Relaxed surfaces of RbBa4O4 (I4/m)

Miller indices refer to the conventional cell with roughly a = 9.0 Å, c = 5.5 Å. A slab's termination, or an adsorbate's site, needn't be the most stable one. Unless it was free, the lattice is the bulk crystal's, which may come from another functional.

A (110) slab (16 Ba, 16 O and 4 Rb atoms, net moment 2.8 μB), relaxed in r2SCAN:
36
Lattice="6.9517 0 0 2.5386 10.1606 0 0 0 28.6524" pbc="T T F"
Rb 1.997 0.88 6.726
Ba 6.638 8.644 9.232
O 2.642 1.367 9.266
Ba 1.662 3.948 9.264
O 7.584 6.341 9.674
Ba 4.695 2.056 10.604
O 3.523 4.554 10.85
O 8.254 9.621 10.866
Ba 2.611 7.151 11.031
Ba 1.261 0.564 11.176
O 7.227 3.181 11.332
O 5.132 8.268 11.269
Ba 6.007 5.621 11.465
O 3.385 1.462 12.831
Ba 2.182 3.89 13.032
Ba 6.853 9.091 12.999
O 8.105 6.558 13.065
Rb 5.908 2.485 14.037
Rb 3.582 7.676 14.615
O 1.385 3.603 15.588
Ba 7.308 6.27 15.621
Ba 2.638 1.07 15.653
O 6.105 8.699 15.822
Ba 3.483 4.539 17.187
O 2.263 6.979 17.321
O 4.359 1.893 17.383
Ba 8.229 9.597 17.477
Ba 6.879 3.01 17.622
O 1.236 0.54 17.787
O 5.967 5.606 17.803
Ba 4.795 8.104 18.049
O 1.906 3.819 18.979
Ba 2.852 1.516 19.42
Ba 7.828 6.213 19.388
O 6.849 8.794 19.386
Rb 7.493 9.28 21.926

A (110) slab (24 Ba, 24 O and 6 Rb atoms, net moment 4.6 μB), relaxed in r2SCAN:
54
Lattice="6.9517 0 0 2.5386 10.1606 0 0 0 35.0286" pbc="T T F"
Rb 1.982 0.866 6.753
Ba 6.588 8.64 9.237
O 2.634 1.342 9.311
Ba 1.635 3.918 9.26
O 7.542 6.321 9.67
Ba 4.676 2.039 10.663
O 3.478 4.538 10.881
O 8.228 9.602 10.856
Ba 2.573 7.136 10.99
Ba 1.22 0.55 11.206
O 7.213 3.175 11.322
O 5.088 8.244 11.295
Ba 5.971 5.597 11.462
O 3.349 1.457 12.909
Ba 2.139 3.887 13.018
Ba 6.847 9.07 13
O 8.096 6.524 13.079
Rb 5.829 2.515 14.24
Rb 3.636 7.646 14.435
Ba 2.617 1.142 15.608
Ba 7.378 6.217 15.613
O 1.457 3.64 15.726
O 6.176 8.734 15.73
O 4.599 1.996 17.059
O 2.393 7.083 17.124
Ba 3.564 4.559 17.2
Ba 8.287 9.648 17.158
Ba 7.029 3.061 17.829
O 1.249 0.537 17.905
Ba 4.845 8.133 17.871
O 5.995 5.625 17.97
O 2.185 3.981 19.303
O 6.956 9.047 19.298
Ba 3.215 1.404 19.415
Ba 7.976 6.479 19.421
Rb 2.544 10.135 20.593
Rb 4.765 5.105 20.789
O 2.497 1.097 21.949
Ba 1.502 3.734 22.01
Ba 6.285 8.711 22.029
O 7.244 6.163 22.119
Ba 4.622 2.024 23.567
O 3.381 4.445 23.707
O 8.044 9.538 23.734
Ba 2.421 7.07 23.823
Ba 1.069 0.485 24.039
O 7.116 3.083 24.148
O 4.904 8.179 24.173
Ba 5.917 5.581 24.365
O 3.051 1.299 25.358
O 7.96 6.279 25.718
Ba 2.007 3.703 25.769
Ba 6.544 9.141 25.792
Rb 8.611 6.754 28.275

A (001) slab (16 Ba, 16 O and 4 Rb atoms, net moment 3.8 μB), relaxed in r2SCAN:
36
Lattice="9.0173 0 0 0 9.0173 0 0 0 24.2082" pbc="T T F"
Rb 0 0 7.695
Ba 3.409 1.525 7.951
Ba 7.493 3.409 7.951
Ba 1.525 5.608 7.951
Ba 5.608 7.493 7.951
O 6.087 0.989 8.177
O 0.989 2.931 8.177
O 8.029 6.087 8.177
O 2.931 8.029 8.177
O 3.512 1.597 10.521
O 7.421 3.512 10.521
Rb 4.509 4.509 10.495
O 1.597 5.506 10.521
O 5.506 7.421 10.521
Ba 6.108 1.098 10.708
Ba 1.098 2.909 10.708
Ba 7.919 6.108 10.708
Ba 2.909 7.919 10.708
Ba 3.411 1.599 13.5
Ba 7.418 3.411 13.5
Ba 1.599 5.607 13.5
Ba 5.607 7.418 13.5
Rb 0 0 13.713
O 6.105 0.997 13.687
O 0.997 2.912 13.687
O 8.02 6.105 13.687
O 2.912 8.02 13.687
O 3.52 1.578 16.031
O 7.439 3.52 16.031
O 1.578 5.497 16.031
O 5.497 7.439 16.031
Ba 6.033 1.099 16.257
Ba 1.099 2.984 16.257
Ba 7.918 6.033 16.257
Ba 2.984 7.918 16.257
Rb 4.509 4.509 16.513

A (110) slab (8 Ba, 8 O and 2 Rb atoms, net moment 1 μB), relaxed in r2SCAN with the first 7 atoms held:
18
Lattice="5.5388 0 0 2.7694 6.3762 0 0 0 27.36" pbc="T T F"
Ba 5.539 1.292 11.468
O 2.769 1.373 11.526
Ba 2.769 3.518 13.034
O 5.539 3.576 12.953
Rb 2.769 0 14.326
Ba 5.539 2.858 15.619
O 2.769 2.801 15.7
Rb 5.539 1.646 6.869
Ba 2.769 2.944 9.35
O 5.539 2.797 9.479
Ba 5.539 5.084 10.752
O 2.769 4.916 10.862
O 5.539 4.85 17.342
Ba 2.769 5.05 17.319
Ba 2.769 1.269 17.804
O 5.539 1.415 17.84
O 2.769 3.369 19.14
Ba 5.539 3.353 19.392

A (310) slab (16 Ba, 16 O and 4 Rb atoms, net moment 2.1 μB), relaxed in r2SCAN:
36
Lattice="5.5388 0 0 2.7694 14.2576 0 0 0 25.0202" pbc="T T F"
Rb 2.769 6.389 6.857
Ba 5.539 14.069 7.828
Ba 5.539 8.956 8.127
O 2.769 14.183 8.225
O 2.769 8.862 8.279
Ba 5.539 2.42 8.414
Ba 2.769 11.535 8.538
O 2.769 2.071 8.631
O 5.539 11.443 8.634
Ba 2.769 8.378 10.742
O 5.539 8.525 10.663
Ba 2.769 3.252 10.9
O 5.539 3.124 11.004
Rb 5.539 0.025 11.071
O 2.769 11.179 11.105
Ba 5.539 11.091 11.238
Ba 5.539 5.83 11.375
O 2.769 5.86 11.543
O 2.769 2.695 13.478
Ba 5.539 2.725 13.646
Ba 2.769 11.721 13.782
Rb 5.539 8.529 13.949
O 5.539 11.633 13.916
O 5.539 5.431 14.016
Ba 2.769 5.303 14.121
Ba 2.769 0.177 14.278
O 5.539 0.03 14.357
O 2.769 6.484 16.389
O 2.769 11.369 16.386
Ba 5.539 11.278 16.482
Ba 5.539 6.134 16.606
O 5.539 13.95 16.741
O 5.539 8.629 16.795
Ba 2.769 13.856 16.893
Ba 2.769 8.743 17.192
Rb 2.769 2.165 18.163

A (121) slab (32 Ba, 32 O and 8 Rb atoms, net moment 3.1 μB), relaxed in r2SCAN:
72
Lattice="10.4729 0 0 -4.394 13.1907 0 0 0 28.9405" pbc="T T F"
Rb 1.321 2.474 7.785
Ba 7.676 2.766 8.227
Ba 5.614 9.421 8.297
Ba 4.376 5.207 8.412
Ba 2.1 11.732 8.457
O 6.496 0.901 9.431
O 4.332 7.52 9.382
O 6.455 4.431 9.703
O 4.257 11.041 9.69
O 9.541 2.458 9.839
O 3.059 3.598 9.751
O 0.98 10.295 9.997
O 7.222 9.025 10.057
Ba 8.462 0.42 11.026
Ba 5.119 2.576 10.984
Rb 1.872 5.733 11.048
Ba 2.971 9.176 11.049
Ba 6.179 7.017 11.145
Ba -0.848 8.805 11.129
Rb -0.333 12.368 11.087
Ba 1.366 2.159 11.326
Ba 8.645 4.268 11.501
Ba 6.427 10.889 11.586
O 7.459 2.406 12.746
O -2.111 6.717 12.727
O 0.09 0.198 12.778
O 5.228 9.029 12.842
O 0.434 3.87 12.945
O -1.753 10.484 12.898
O 3.507 1.519 12.969
O 1.318 8.084 12.964
Ba 0.04 6.292 14.285
Ba -2.149 12.86 14.28
Ba 9.586 1.945 14.444
Rb 6.599 4.863 14.433
Ba 7.433 8.532 14.392
Ba 5.793 1.202 14.496
Ba 3.552 7.806 14.548
Rb 4.386 11.475 14.508
Ba 2.66 3.478 14.661
Ba 0.472 10.045 14.656
O 1.399 1.628 15.972
O 2.265 5.854 16.042
O -0.806 8.254 15.977
O 0.078 12.468 15.996
O 5.757 7.308 16.098
O 7.92 0.741 16.194
O 4.816 2.949 16.162
O 2.623 9.621 16.213
Ba 4.558 5.449 17.355
Ba 2.34 12.07 17.44
Ba 3.54 0.988 17.614
Ba 1.36 7.533 17.812
Ba 4.806 9.321 17.796
Ba 6.917 2.727 17.914
Rb 0.845 3.97 17.853
Ba 8.014 7.162 17.892
Rb -1.36 10.604 17.892
Ba 10.26 0.571 17.956
O -0.468 6.043 18.944
O 3.763 7.313 18.884
O 5.838 0.689 19.101
O 4.53 11.907 19.237
O -2.547 12.74 19.189
O 6.727 5.297 19.25
O 8.883 2.246 19.51
O 6.653 8.817 19.558
Ba 8.885 4.606 20.484
Ba 6.609 11.131 20.529
Ba 5.371 6.916 20.644
Ba 7.703 0.381 20.713
Rb 3.585 0.673 21.155

A (100) slab (12 Ba, 12 O and 3 Rb atoms, net moment 1 μB), relaxed in r2SCAN with the first 9 atoms held:
27
Lattice="5.5388 0 0 0 9.0173 0 0 0 28.4169" pbc="T T F"
Rb 2.769 4.509 12.459
O 2.769 1.557 13.468
Ba 0 1.574 13.566
Ba 2.769 7.91 14.032
O 0 8.008 14.016
O 2.769 5.518 15.41
Ba 0 5.616 15.394
Ba 2.769 2.935 15.86
O 0 2.951 15.958
Rb 0 7.401 6.75
O 0 5.87 9.226
Ba 2.769 5.93 9.212
Ba 0 3.301 9.374
O 2.769 3.553 9.837
Ba 2.769 1.157 10.85
O 0 1.201 10.997
Ba 0 7.544 11.258
O 2.769 7.384 11.421
Rb 0 0.002 16.94
O 0 6.13 18.036
Ba 2.769 5.998 18.139
O 2.769 3.3 18.419
Ba 0 3.347 18.541
O 0 0.967 19.622
O 2.769 7.786 19.922
Ba 2.769 1.215 20.029
Ba 0 7.595 20.229

A (211) slab (16 Ba, 16 O and 4 Rb atoms, net moment 0.1 μB), relaxed in r2SCAN with the first 14 atoms held:
36
Lattice="6.9517 0 0 -3.3098 9.9362 0 0 0 28.4194" pbc="T T F"
O 0.156 4.662 11.818
O 2.569 1.737 12.242
Rb 0 0 12.58
O 1.073 8.199 12.917
O 3.485 5.274 13.341
Ba -1.021 6.549 13.472
Ba 1.518 3.651 13.949
Ba 3.227 0.246 14.47
Ba 2.456 7.284 14.947
O -2.05 8.559 15.079
O 0.362 5.633 15.502
Rb 4.745 3.896 15.84
O 2.176 2.159 16.177
O 1.279 9.17 16.601
Ba 4.066 2.35 8.141
Ba -3.165 9.518 8.718
O 2.202 0.959 8.905
Rb -1.311 5.995 9.176
O 5.59 1.326 9.904
O 3.466 4.114 9.854
Ba 1.168 2.906 10.246
O -2.403 8.143 10.625
Ba 0.034 9.581 10.772
Ba 2.494 6.358 11.232
Ba 4.734 3.219 11.795
Ba 0.012 0.677 16.624
Ba -1.058 7.474 17.187
Ba 1.402 4.251 17.648
O 3.838 5.69 17.794
Ba 3.577 0.99 18.174
O -0.845 2.57 18.516
O -2.031 9.718 18.565
Rb 2.747 7.838 19.243
O 2.543 2.937 19.515
Ba 4.6 4.314 19.701
Ba 0.679 1.547 20.278

A (101) slab (12 Ba, 12 O and 3 Rb atoms, net moment 2.7 μB), relaxed in r2SCAN:
27
Lattice="6.9517 0 0 1.1033 6.8636 0 0 0 28.8999" pbc="T T F"
Ba 6.982 4.18 8.084
O 5.817 6.175 8.832
Ba 3.744 1.698 8.923
O 2.15 3.95 9.378
Rb 0.176 0.308 9.516
O 5.721 2.907 10.008
Ba 4.237 5.159 10.482
O 2.61 0.957 11.191
Ba 1.154 3.129 11.56
Ba 4.642 1.909 12.666
O 3.264 4.095 13.005
Ba 2.615 6.705 13.599
O 7.062 2.159 14.034
Rb 5.848 4.983 14.45
O 3.531 0.944 14.866
Ba 2.13 3.262 15.301
O 1.481 5.872 15.894
Ba 5.951 1.194 16.234
Ba 3.592 6.838 17.34
O 1.031 2.146 17.709
Ba 7.46 4.808 18.418
O 4.872 0.196 18.892
Rb 3.465 2.795 19.384
O 2.595 6.016 19.521
Ba 6.849 1.406 19.977
O 5.88 3.792 20.068
Ba 4.715 5.786 20.815
